Relaxed structures from a DFT study of the 180° domain wall on (10-10) in wurtzite Ga0.630Sc0.370N

They can include metastable forms and reference structures, such as a clean host or a free molecule. Learned potentials proposed many of the starting structures, and made any amorphous part.

The alloy with the wall at one place (Ga68N108Sc40), relaxed in r2SCAN+rVV10:
216
Lattice="10.3586 0 0.0089 0 9.9477 -0.0032 0.0226 1.6495 25.9065" pbc="T T T"
N 2.92 2.315 0.937
N 8.037 5.736 0.924
Ga 4.755 5.799 0.95
N 8.061 8.903 0.885
Sc 5.025 2.374 1.01
Ga 9.957 2.396 1.033
Sc 10.152 5.72 0.969
N 2.69 5.755 0.985
Ga 4.847 9.044 0.994
Ga 10.032 9.036 1.01
N 7.885 2.488 1.107
N 2.857 9.118 1.088
Ga 7.408 7.338 1.803
N 5.431 7.384 1.789
N 0.205 0.755 1.926
Ga 2.221 0.779 1.899
N 0.259 3.937 1.94
Ga 7.379 4.206 1.911
N 5.467 0.619 1.979
Sc 7.518 0.625 1.952
Sc 2.34 4.003 1.964
N 5.382 4.249 1.965
N 0.215 7.484 1.985
Sc 2.28 7.437 2.063
N 8.05 4.239 3.744
N 2.843 0.791 3.765
Ga 4.812 0.756 3.8
Ga 9.988 4.102 3.781
N 7.911 7.376 3.767
Ga 9.92 7.408 3.818
N 8.095 0.622 3.914
Ga 10.018 0.716 3.869
Ga 4.853 4.113 3.881
Sc 5.02 7.333 3.852
N 2.911 4.156 3.967
N 2.969 7.326 4.019
N 0.3 5.746 4.613
N 5.416 2.414 4.66
Sc 7.529 2.442 4.708
N 0.106 2.443 4.781
Ga 2.269 5.742 4.84
Ga 7.448 5.745 4.805
N 0.203 9.012 4.768
Ga 7.414 9.008 4.781
N 5.442 9.132 4.774
Sc 2.225 2.443 4.859
Sc 2.299 9.05 4.877
N 5.497 5.61 4.952
N 8.113 5.821 6.633
N 7.989 8.913 6.637
Ga 9.97 9.018 6.641
Sc 4.888 2.443 6.715
Ga 9.989 2.421 6.717
N 8.022 2.461 6.701
Sc 10.173 5.74 6.656
N 2.77 5.711 6.782
Ga 4.786 5.684 6.782
Sc 4.945 9.009 6.781
N 2.791 2.387 6.871
N 2.868 9.084 6.89
N 0.143 0.732 7.553
Ga 7.424 7.337 7.641
N 0.337 7.501 7.596
Ga 2.156 0.746 7.725
Sc 7.596 0.726 7.713
N 5.543 0.78 7.697
Sc 7.484 4.149 7.707
Ga 2.274 7.414 7.713
N 0.246 3.979 7.759
Ga 2.224 4.039 7.763
N 5.398 4.145 7.779
N 5.453 7.231 7.755
N 8.044 7.434 9.491
N 2.663 0.755 9.632
Sc 4.822 0.759 9.595
N 2.844 4.083 9.618
Ga 4.813 4.117 9.634
N 2.812 7.343 9.613
Ga 4.814 7.299 9.612
Sc 10.115 7.394 9.593
Sc 10.151 0.764 9.668
N 8.096 4.025 9.674
Ga 10.031 4.047 9.669
N 8.049 0.745 9.765
Ga 7.426 2.431 10.549
N 5.478 2.506 10.5
N 5.46 8.927 10.466
Ga 7.416 8.992 10.498
N 0.292 2.499 10.631
Ga 2.229 2.473 10.555
N 0.276 5.652 10.6
Ga 2.243 5.688 10.578
N 5.361 5.717 10.631
Sc 7.451 5.754 10.604
Ga 2.257 8.989 10.577
N 0.319 9.02 10.707
N 2.846 2.466 12.387
N 8.004 2.532 12.406
Ga 9.955 2.481 12.444
N 2.855 8.944 12.419
N 8.002 8.87 12.368
Sc 4.932 2.445 12.504
N 2.848 5.694 12.459
Ga 4.808 5.712 12.536
Ga 10.035 5.707 12.494
Sc 4.94 8.959 12.491
Ga 9.961 8.951 12.5
N 8.106 5.734 12.582
Ga 2.248 4.041 13.321
N 0.272 4.06 13.296
Ga 2.23 7.343 13.303
Sc 2.145 10.701 13.307
Ga 7.461 4.109 13.366
Ga 7.467 7.339 13.416
N 0.247 7.356 13.384
Sc 7.692 10.665 13.415
N 5.483 4.16 13.46
N 5.484 7.252 13.474
N 5.509 10.674 13.475
N 10.319 10.695 13.455
N 2.35 7.374 15.239
N 2.412 3.932 15.282
Sc 0.297 3.971 15.35
N 7.645 3.985 15.287
N 2.295 10.797 15.339
Ga 5.603 4.02 15.384
Ga 0.364 7.386 15.359
Ga 5.596 7.391 15.409
N 7.577 7.494 15.361
Ga 5.622 10.643 15.408
Ga 0.312 10.684 15.444
N 7.579 10.595 15.459
Sc 2.992 5.666 16.195
N 5.119 5.69 16.245
Sc 2.924 9.072 16.244
Ga 2.994 2.377 16.295
N 5.008 2.354 16.326
Sc 8.094 5.726 16.278
N 10.186 5.766 16.268
N 5.007 9.029 16.315
Ga 8.197 9.035 16.338
N 10.172 9.013 16.34
Sc 8.073 2.336 16.441
N 10.134 2.28 16.466
N 2.38 2.348 18.209
N 2.45 5.615 18.208
Ga 0.4 9.072 18.245
N 2.329 9.123 18.22
Ga 5.603 9.076 18.194
N 7.556 9.128 18.189
Ga 0.418 2.29 18.298
Ga 5.547 2.301 18.269
Sc 0.348 5.631 18.261
Sc 5.552 5.635 18.259
N 7.675 5.573 18.338
N 7.481 2.34 18.433
N 4.897 3.884 19.125
Ga 2.967 3.975 19.134
N 5.035 7.456 19.108
Sc 2.923 7.392 19.181
Sc 8.164 7.416 19.198
N 10.282 7.431 19.216
N 4.949 10.635 19.209
N 10.114 10.645 19.237
Ga 2.986 10.67 19.163
Ga 8.152 10.667 19.242
Ga 8.19 3.918 19.295
N 10.144 3.865 19.286
N 2.393 4.082 21.004
N 2.326 10.551 20.993
Sc 5.525 3.9 21.097
Ga 0.416 3.969 21.123
Sc 5.509 7.441 21.124
Ga 0.382 10.643 21.094
N 7.548 10.633 21.112
Ga 5.581 10.65 21.12
N 7.602 3.889 21.156
N 2.514 7.348 21.222
Sc 0.41 7.383 21.227
N 7.62 7.443 21.174
Sc 2.855 2.328 22.041
Ga 3 5.635 22.023
N 4.975 5.661 22
Ga 3.019 9.058 22.046
N 4.921 2.223 22.12
Ga 8.226 2.279 22.05
N 10.223 2.334 22.101
N 10.226 5.559 22.113
Sc 8.149 5.661 22.088
Ga 8.146 9.063 22.104
N 10.079 9.143 22.126
N 4.959 9.133 22.174
N 2.296 9.102 23.823
Ga 5.617 2.245 23.938
N 7.578 2.214 23.898
N 2.444 5.532 23.913
Ga 0.38 9.086 23.923
Ga 0.365 2.408 24.029
N 2.297 2.479 24.018
Ga 0.442 5.576 23.969
Sc 5.459 5.749 23.994
N 7.525 5.797 24.046
N 7.556 8.992 23.983
Ga 5.578 9.067 24.048
N 5.116 3.898 24.847
N 10.272 7.342 24.768
Sc 2.763 7.379 24.834
Ga 3.054 3.972 24.902
Sc 7.985 4.009 24.935
Ga 8.198 7.384 24.872
N 4.863 7.492 24.926
Ga 8.19 10.599 24.856
Sc 2.893 10.715 24.941
N 10.21 10.683 24.939
N 10.111 4.028 24.963
N 5.011 10.674 24.953

The alloy with the wall at one place (Ga68N108Sc40), relaxed in r2SCAN+rVV10:
216
Lattice="10.3586 0 -0.014 0 9.9477 0.0005 -0.0347 1.6591 25.9005" pbc="T T T"
N 2.834 2.439 0.856
N 2.639 8.9 0.912
N 8.104 8.956 0.899
Sc 10.209 8.956 0.916
Ga 4.813 2.401 0.98
Ga 10.005 2.438 0.989
N 8.01 2.501 0.96
N 8.07 5.624 0.955
Ga 4.772 5.732 1.019
Ga 10.05 5.662 1.039
Ga 4.711 8.982 1.013
N 2.819 5.813 1.069
N 5.293 0.708 1.83
Sc 7.426 0.707 1.815
Sc 2.29 0.747 1.866
N 0.193 0.807 1.879
N 0.199 4.038 1.948
Sc 2.27 4.081 1.935
N 5.402 4.067 1.917
Ga 7.393 4.083 1.885
Sc 7.457 7.32 1.931
N 5.343 7.366 1.933
Ga 2.193 7.33 2.015
N 0.234 7.222 2.066
Ga 4.827 4.114 3.839
Ga 9.952 4.111 3.809
N 8.006 4.185 3.753
Ga 4.784 7.296 3.837
N 2.758 0.641 3.884
N 7.894 0.626 3.876
Sc 4.876 0.679 3.854
Sc 10.005 0.667 3.856
N 2.89 4.144 3.896
N 8.06 7.309 3.942
Ga 9.996 7.269 3.923
N 2.824 7.353 3.885
N 5.47 8.854 4.731
Sc 2.235 2.418 4.814
N 0.128 2.475 4.758
N 5.343 2.488 4.778
Sc 7.464 2.466 4.791
Ga 2.224 5.705 4.809
N 5.44 5.705 4.8
Ga 7.399 5.715 4.814
Ga 7.41 8.899 4.81
Ga 2.199 8.968 4.821
N 0.26 5.66 4.851
N 0.246 8.866 4.884
N 2.887 5.61 6.638
Ga 4.833 5.663 6.704
N 8.004 5.667 6.687
Ga 9.958 5.721 6.707
N 7.96 8.855 6.695
Ga 9.934 8.884 6.716
Sc 4.915 8.968 6.707
N 2.826 9.082 6.653
Sc 4.764 2.454 6.771
N 8.052 2.529 6.764
Sc 10.136 2.461 6.79
N 2.595 2.366 6.856
N 5.499 0.762 7.634
Sc 2.251 7.346 7.627
N 0.121 0.557 7.697
Ga 2.132 0.631 7.673
Sc 7.559 0.739 7.65
Ga 2.201 4.115 7.678
N 5.469 4.138 7.74
Ga 7.406 4.099 7.69
N 5.413 7.221 7.719
Ga 7.382 7.243 7.659
N 0.173 7.319 7.697
N 0.264 4.24 7.764
N 2.908 4.095 9.468
N 8.013 7.208 9.509
N 2.798 10.533 9.509
Sc 4.902 0.7 9.594
Ga 9.951 0.703 9.567
Ga 4.835 4.101 9.591
N 7.998 4.073 9.567
Ga 9.947 4.128 9.567
Ga 4.832 7.34 9.59
Ga 9.954 7.284 9.56
N 2.877 7.456 9.581
N 7.989 0.823 9.668
N 0.139 2.405 10.324
Sc 2.215 2.378 10.372
Ga 7.443 2.467 10.501
Sc 2.305 5.746 10.539
N 5.342 5.719 10.527
Ga 7.358 5.659 10.467
N 5.505 8.906 10.49
N 0.111 8.982 10.541
Ga 2.18 8.991 10.476
N 5.439 2.497 10.559
N 0.181 5.711 10.566
Sc 7.594 8.971 10.573
N 2.073 2.431 12.402
Sc 10.337 2.419 12.406
N 7.434 5.605 12.414
N 2.354 8.964 12.433
N 7.66 2.431 12.489
Ga 5.553 2.462 12.506
Ga 5.45 5.66 12.487
Ga 0.296 5.785 12.538
Ga 0.311 8.978 12.534
Sc 5.316 9.05 12.542
N 2.263 5.797 12.588
N 7.401 9.11 12.637
N 4.877 4.04 13.344
Sc 2.785 4.032 13.44
Ga 8.097 4.11 13.436
Sc 7.985 7.314 13.446
Ga 2.911 7.362 13.435
N 10.065 7.394 13.434
Sc 2.746 10.769 13.427
N 4.841 0.942 13.458
N 10.064 4.208 13.475
N 4.885 7.239 13.471
N 10.061 10.562 13.471
Ga 8.068 10.705 13.466
N 2.22 7.426 15.242
Sc 5.439 4.036 15.339
Ga 0.292 4.063 15.347
N 7.526 4.105 15.31
Ga 5.466 7.335 15.345
Ga 0.292 7.407 15.326
Ga 5.464 10.753 15.318
N 7.42 10.844 15.298
N 7.433 7.263 15.43
Ga 0.276 10.721 15.354
N 2.204 10.829 15.427
N 2.254 3.952 15.457
N 4.89 9.052 16.113
N 9.99 2.42 16.16
Ga 8.047 2.474 16.244
Sc 2.726 5.74 16.339
Ga 8.126 5.677 16.308
N 10.141 5.743 16.291
N 4.783 5.762 16.251
Sc 2.78 9.083 16.302
Sc 8.027 9.066 16.269
N 10.17 9.06 16.338
N 4.841 2.313 16.421
Ga 2.887 2.39 16.419
N 7.479 2.491 18.147
N 7.472 5.648 18.133
Sc 0.238 2.403 18.183
Sc 5.396 5.658 18.215
Ga 0.329 5.751 18.226
N 7.378 9.048 18.199
Sc 5.32 9.089 18.183
N 2.314 2.4 18.298
Ga 5.489 2.399 18.267
Ga 0.376 9.042 18.269
N 2.312 5.707 18.409
N 2.387 9.051 18.387
Ga 8.059 4.099 19.116
N 10.012 4.163 19.099
N 10.121 7.393 19.077
N 4.868 7.371 19.192
Sc 8.038 7.357 19.159
N 10.084 10.615 19.24
Sc 7.992 10.7 19.218
N 4.856 3.939 19.261
Ga 2.909 4.009 19.259
Ga 2.899 7.368 19.287
Ga 2.915 10.754 19.276
N 4.893 10.803 19.301
N 7.473 4.133 21.003
N 2.338 4.001 21.122
Ga 5.485 4.015 21.101
Sc 0.255 4.055 21.11
Sc 0.278 7.393 21.126
Ga 0.316 10.706 21.142
N 2.288 10.741 21.126
N 2.39 7.373 21.177
Sc 5.421 7.387 21.151
N 7.55 7.381 21.21
N 7.401 10.623 21.19
Ga 5.46 10.73 21.164
Ga 2.91 5.643 22.027
N 4.843 5.593 22.006
Ga 2.897 9.103 22.021
N 4.818 9.153 22.048
N 10.025 2.339 22.074
Ga 2.947 2.399 22.08
Sc 7.952 2.411 22.138
Ga 8.07 5.693 22.061
Ga 8.086 9.06 22.099
N 10.046 9.118 22.076
N 4.943 2.409 22.151
N 10.025 5.72 22.174
Ga 0.308 2.407 23.945
N 2.259 2.394 23.932
N 2.299 5.582 23.882
N 7.481 5.599 23.912
Ga 0.337 9.098 23.913
N 2.283 9.15 23.857
Ga 0.341 5.636 24.005
Sc 5.399 5.657 24.001
Sc 5.415 9.097 24.034
N 7.508 9.104 23.959
Ga 5.473 2.38 24.095
N 7.415 2.394 24.161
Ga 2.878 3.997 24.826
Sc 8.164 7.338 24.827
Ga 2.809 10.715 24.844
N 10.096 10.705 24.753
N 10.059 4.03 24.899
Ga 8.058 4.058 24.91
Sc 2.637 7.394 24.916
Ga 8.122 10.692 24.868
N 4.848 3.955 24.955
N -0.019 7.384 24.954
N 4.819 7.376 24.983
N 4.764 10.781 24.993

The alloy with the wall at one place (Ga68N108Sc40), relaxed in r2SCAN+rVV10:
216
Lattice="10.3586 0 0 0 9.9477 0 -0.0696 1.6603 25.9004" pbc="T T T"
N 2.829 2.44 0.854
N 2.635 8.902 0.912
N 8.099 8.956 0.897
Sc 10.203 8.957 0.928
Ga 4.808 2.402 0.98
Ga 9.999 2.439 1.002
N 8.004 2.501 0.958
N 8.064 5.625 0.953
Ga 4.766 5.733 1.019
Ga 4.706 8.982 1.014
Ga 10.043 5.664 1.052
N 2.812 5.816 1.067
N 5.286 0.709 1.829
Sc 7.419 0.708 1.811
Sc 2.284 0.748 1.863
N 0.188 0.808 1.874
N 0.19 4.04 1.948
Sc 2.259 4.082 1.929
N 5.394 4.069 1.915
Ga 7.386 4.084 1.884
Sc 7.449 7.321 1.926
N 5.335 7.366 1.934
Ga 2.186 7.332 2.014
N 0.228 7.224 2.066
Ga 4.815 4.116 3.837
Ga 9.943 4.112 3.823
N 7.994 4.184 3.753
Ga 4.774 7.297 3.84
N 2.746 0.643 3.882
N 7.889 0.627 3.871
Sc 4.865 0.678 3.853
Sc 10.001 0.671 3.865
N 2.877 4.147 3.889
N 8.048 7.308 3.938
Ga 9.984 7.274 3.936
N 2.813 7.355 3.887
N 0.131 2.477 4.749
N 5.458 8.855 4.729
Sc 2.239 2.422 4.811
N 5.327 2.49 4.769
Sc 7.44 2.462 4.782
N 0.241 5.666 4.848
Ga 2.204 5.706 4.8
N 5.423 5.704 4.802
Ga 7.379 5.716 4.805
Ga 7.395 8.901 4.8
Ga 2.189 8.971 4.817
N 0.238 8.871 4.887
N 2.863 5.598 6.63
Ga 4.805 5.656 6.711
N 7.984 5.672 6.685
Ga 9.931 5.731 6.721
N 7.951 8.847 6.681
Ga 9.922 8.883 6.736
Sc 4.912 8.98 6.716
N 2.819 9.093 6.657
Sc 4.79 2.45 6.785
N 8.019 2.528 6.757
Sc 10.092 2.458 6.789
N 2.632 2.368 6.854
Ga 2.138 0.649 7.623
N 5.53 0.756 7.62
Ga 2.168 4.103 7.618
Ga 7.377 7.248 7.623
Sc 2.248 7.344 7.613
N 0.062 0.573 7.702
Sc 7.632 0.725 7.67
N 5.432 4.146 7.743
Ga 7.414 4.1 7.673
N 0.194 4.223 7.703
N 5.352 7.226 7.7
N 0.139 7.318 7.686
N 2.255 4.13 9.536
N 2.335 0.62 9.564
Ga 0.279 4.131 9.63
N 7.525 4.053 9.64
Ga 5.512 7.267 9.649
N 7.499 7.252 9.584
N 2.248 7.443 9.647
Ga 0.304 0.656 9.651
Sc 5.397 0.755 9.655
N 7.479 0.801 9.727
Ga 5.527 4.105 9.701
Ga 0.279 7.375 9.657
N 10.084 2.396 10.386
Sc 2.797 2.426 10.497
Ga 8.109 2.43 10.514
Ga 8.103 5.664 10.538
N 4.884 8.883 10.521
Ga 2.908 8.979 10.536
N 4.893 2.521 10.627
N 4.943 5.703 10.602
N 10.075 5.735 10.616
Sc 2.869 5.759 10.585
Sc 8.033 8.999 10.611
N 10.124 9.009 10.63
N 2.124 2.432 12.428
N 7.469 5.608 12.393
N 2.385 8.971 12.444
Sc 0.083 2.414 12.462
N 7.628 2.426 12.467
Ga 5.577 2.46 12.463
Ga 5.516 5.655 12.461
Ga 0.305 5.789 12.524
Ga 0.381 8.98 12.505
Sc 5.344 9.042 12.546
N 2.233 5.8 12.55
N 7.409 9.101 12.59
N 4.918 4.046 13.351
Ga 8.106 4.094 13.435
Sc 8.006 7.32 13.449
Ga 2.923 7.35 13.438
N 10.085 7.407 13.444
N 4.873 0.932 13.46
Sc 2.817 4.058 13.454
N 10.074 4.204 13.489
N 4.907 7.228 13.472
N 10.079 10.557 13.486
Ga 8.079 10.703 13.452
Sc 2.788 10.762 13.464
N 2.235 7.411 15.242
Sc 5.462 4.032 15.341
Ga 0.301 4.061 15.348
N 7.547 4.099 15.31
Ga 5.476 7.328 15.346
Ga 0.306 7.402 15.318
Ga 5.484 10.747 15.319
N 7.441 10.831 15.291
N 7.446 7.261 15.428
Ga 0.286 10.712 15.356
N 2.215 10.821 15.446
N 2.266 3.949 15.457
N 4.9 9.047 16.115
N 10.005 2.415 16.176
Ga 8.063 2.466 16.242
Sc 2.739 5.732 16.35
Ga 8.141 5.674 16.307
N 10.154 5.74 16.306
N 4.795 5.757 16.255
Sc 2.79 9.07 16.309
Sc 8.044 9.06 16.274
N 4.855 2.306 16.421
Ga 2.902 2.387 16.425
N 10.186 9.052 16.355
N 7.489 2.486 18.144
N 7.483 5.645 18.131
Sc 0.248 2.4 18.185
Ga 0.337 5.748 18.229
Sc 5.407 5.655 18.218
N 7.388 9.045 18.201
Sc 5.33 9.086 18.185
N 2.324 2.399 18.3
Ga 5.498 2.395 18.268
Ga 0.385 9.037 18.272
N 2.319 5.705 18.415
N 2.396 9.046 18.392
Ga 8.068 4.095 19.115
N 10.019 4.159 19.113
N 10.128 7.389 19.093
N 4.876 7.368 19.194
Sc 8.045 7.354 19.161
Sc 8 10.697 19.22
N 4.864 3.936 19.261
Ga 2.917 4.007 19.263
Ga 2.908 7.364 19.292
N 10.092 10.612 19.254
Ga 2.923 10.751 19.278
N 4.901 10.8 19.302
N 7.478 4.131 21.002
N 2.343 3.999 21.124
Ga 5.49 4.013 21.102
Sc 0.259 4.054 21.111
Sc 0.283 7.391 21.129
Ga 0.321 10.704 21.143
N 2.293 10.74 21.126
N 2.395 7.372 21.18
Sc 5.425 7.385 21.154
N 7.554 7.38 21.211
N 7.405 10.622 21.19
Ga 5.465 10.728 21.165
Ga 2.913 5.641 22.028
N 4.846 5.59 22.006
Ga 2.9 9.102 22.022
N 4.821 9.152 22.049
N 10.027 2.338 22.087
Ga 2.95 2.398 22.081
Sc 7.954 2.41 22.138
Ga 8.073 5.691 22.061
Ga 8.089 9.058 22.099
N 10.048 9.117 22.09
N 4.946 2.407 22.151
N 10.027 5.718 22.188
Ga 0.307 2.407 23.944
N 2.258 2.393 23.931
N 2.298 5.581 23.882
N 7.48 5.599 23.91
Ga 0.336 9.097 23.913
N 2.282 9.151 23.857
Ga 0.34 5.636 24.006
Sc 5.399 5.656 24.002
Sc 5.414 9.097 24.035
N 7.508 9.103 23.958
Ga 5.472 2.379 24.096
N 7.413 2.394 24.16
Ga 2.877 3.996 24.824
Sc 8.162 7.337 24.826
Ga 2.808 10.715 24.844
N 10.094 10.705 24.766
N 10.057 4.03 24.913
Ga 8.056 4.057 24.909
Sc 2.635 7.394 24.915
Ga 8.121 10.692 24.866
N 4.846 3.955 24.954
N -0.021 7.383 24.953
N 4.816 7.375 24.982
N 4.762 10.781 24.994

The alloy with the wall at one place (Ga68N108Sc40), relaxed in r2SCAN+rVV10:
216
Lattice="10.3586 0 0 0 9.9477 0 -0.0696 1.6603 25.9004" pbc="T T T"
N 2.84 2.439 0.86
N 2.646 8.901 0.916
N 8.111 8.954 0.903
Sc 10.215 8.954 0.935
Ga 4.819 2.402 0.985
Ga 10.011 2.438 1.008
N 8.016 2.502 0.964
N 8.076 5.625 0.959
Ga 4.778 5.733 1.024
Ga 4.717 8.982 1.018
Ga 10.055 5.662 1.058
N 2.825 5.814 1.073
N 5.299 0.709 1.833
Sc 7.432 0.707 1.817
Sc 2.294 0.747 1.868
N 0.197 0.805 1.881
Sc 2.274 4.081 1.938
N 5.406 4.068 1.921
Ga 7.398 4.084 1.889
Sc 7.463 7.32 1.936
N 5.349 7.367 1.937
N 0.204 4.039 1.954
Ga 2.197 7.331 2.02
N 0.238 7.221 2.076
Ga 4.828 4.115 3.841
Ga 9.954 4.112 3.827
N 8.008 4.187 3.757
Ga 4.786 7.298 3.838
N 2.76 0.641 3.886
N 7.896 0.626 3.878
Sc 4.878 0.679 3.855
Sc 10.007 0.666 3.872
N 2.892 4.146 3.899
N 8.063 7.309 3.949
Ga 9.998 7.27 3.948
N 2.825 7.355 3.889
N 5.472 8.854 4.732
Sc 2.238 2.419 4.815
N 0.132 2.475 4.755
N 5.34 2.489 4.78
Sc 7.461 2.467 4.79
Ga 2.224 5.707 4.81
N 5.442 5.707 4.802
Ga 7.401 5.716 4.82
Ga 7.412 8.9 4.816
Ga 2.199 8.971 4.825
N 0.259 5.659 4.863
N 0.245 8.869 4.896
N 2.883 5.613 6.638
Ga 4.829 5.666 6.7
N 8.003 5.667 6.695
Ga 9.956 5.717 6.734
N 7.956 8.856 6.703
Ga 9.928 8.89 6.742
Sc 4.912 8.967 6.704
N 2.823 9.09 6.657
Sc 4.764 2.457 6.773
N 8.047 2.534 6.759
Sc 10.13 2.462 6.798
N 2.594 2.368 6.858
N 5.496 0.758 7.632
Sc 2.248 7.35 7.629
N 0.107 0.572 7.715
Ga 2.12 0.635 7.679
Sc 7.561 0.747 7.656
Ga 2.196 4.119 7.677
N 5.468 4.147 7.735
Ga 7.407 4.098 7.702
N 5.41 7.222 7.724
Ga 7.382 7.242 7.668
N 0.17 7.32 7.704
N 0.257 4.228 7.783
N 2.907 4.119 9.46
N 8.01 7.208 9.519
N 2.77 10.533 9.512
Sc 4.87 0.684 9.575
Ga 9.947 0.722 9.61
Ga 4.838 4.124 9.577
N 7.977 4.056 9.578
Ga 9.933 4.104 9.599
Ga 4.824 7.325 9.588
Ga 9.949 7.291 9.575
N 2.864 7.451 9.58
N 7.977 0.837 9.673
N 0.167 2.409 10.423
Sc 2.242 2.392 10.382
N 5.39 2.492 10.527
Ga 7.363 2.464 10.542
Sc 2.269 5.749 10.543
Ga 7.365 5.655 10.508
N 5.485 8.902 10.505
Ga 2.149 8.991 10.518
Sc 7.538 8.975 10.55
N 0.181 5.706 10.574
N 5.392 5.721 10.565
N 0.118 8.986 10.558
N 2.808 2.427 12.345
N 8.008 5.557 12.349
Ga 4.778 2.446 12.377
N 7.896 2.437 12.439
Ga 9.954 5.673 12.439
N 2.774 8.934 12.367
Sc 9.993 2.424 12.463
N 2.88 5.845 12.505
Ga 4.823 5.752 12.453
Sc 4.874 8.938 12.478
Ga 9.939 9.059 12.491
N 7.961 9.149 12.579
Ga 7.325 4.05 13.332
N 5.289 4.064 13.289
Ga 2.112 7.395 13.313
Sc 2.389 4.096 13.449
N 0.281 4.157 13.423
N 5.524 7.246 13.433
Sc 7.621 7.287 13.446
N 0.031 7.363 13.372
N 0.236 10.619 13.402
Sc 2.354 10.682 13.398
N 5.262 10.799 13.397
Ga 7.319 10.795 13.362
N 2.177 7.418 15.235
N 7.48 4.106 15.304
N 7.416 10.846 15.302
Sc 5.361 4.038 15.362
Ga 0.335 4.066 15.366
Ga 5.538 7.347 15.37
Ga 0.228 7.397 15.367
Ga 0.314 10.728 15.353
Ga 5.445 10.737 15.376
N 2.354 3.964 15.526
N 7.55 7.287 15.501
N 2.273 10.829 15.472
N 10.006 2.427 16.149
N 4.903 9.03 16.126
Ga 8.051 2.482 16.205
Ga 8.132 5.647 16.309
N 10.141 5.712 16.309
Sc 2.76 5.778 16.346
N 4.814 5.806 16.255
Sc 2.798 9.057 16.293
Sc 8.063 9.108 16.278
N 10.191 9.085 16.348
N 4.858 2.299 16.447
Ga 2.918 2.381 16.463
N 7.513 2.485 18.137
N 7.488 5.636 18.142
Sc 0.244 2.401 18.18
Ga 0.35 5.741 18.233
Sc 5.417 5.659 18.225
Sc 5.337 9.086 18.199
N 7.391 9.058 18.213
N 2.317 2.397 18.325
Ga 5.524 2.394 18.284
Ga 0.402 9.047 18.275
N 2.331 5.709 18.414
N 2.409 9.047 18.387
Ga 8.076 4.091 19.121
N 10.031 4.157 19.118
Sc 8.055 7.357 19.147
N 10.139 7.393 19.078
N 4.886 7.368 19.205
Sc 8.009 10.701 19.229
N 4.873 3.937 19.262
Ga 2.925 4.008 19.267
Ga 2.915 7.367 19.298
N 10.104 10.615 19.257
Ga 2.93 10.751 19.286
N 4.909 10.803 19.313
N 7.487 4.128 21.008
N 2.355 4.002 21.13
Ga 5.499 4.013 21.107
Sc 0.272 4.05 21.116
Sc 0.283 7.39 21.124
Ga 0.333 10.704 21.148
N 2.304 10.736 21.134
N 2.396 7.372 21.183
Sc 5.447 7.385 21.16
N 7.577 7.378 21.204
N 7.414 10.623 21.201
Ga 5.474 10.727 21.176
Ga 2.922 5.644 22.032
N 4.857 5.593 22.01
Ga 2.909 9.098 22.028
N 10.039 2.336 22.094
Ga 2.959 2.398 22.086
Sc 7.965 2.41 22.147
Ga 8.086 5.689 22.062
N 4.831 9.147 22.055
Ga 8.101 9.057 22.103
N 10.06 9.116 22.093
N 4.955 2.408 22.158
N 10.04 5.716 22.191
N 2.268 2.393 23.937
N 2.31 5.581 23.887
N 7.491 5.599 23.912
Ga 0.347 9.096 23.918
N 2.293 9.149 23.863
Ga 0.318 2.406 23.951
Ga 0.352 5.635 24.009
Sc 5.409 5.655 24.006
Sc 5.425 9.095 24.041
N 7.519 9.101 23.962
Ga 5.483 2.379 24.102
N 7.424 2.393 24.168
Ga 2.887 3.996 24.83
Sc 8.173 7.336 24.832
Ga 2.818 10.714 24.849
N 10.105 10.703 24.772
N 10.068 4.03 24.918
Ga 8.067 4.058 24.914
Sc 2.646 7.392 24.921
Ga 8.131 10.689 24.872
N 4.856 3.955 24.96
N -0.01 7.382 24.959
N 4.827 7.374 24.988
N 4.772 10.78 24.998
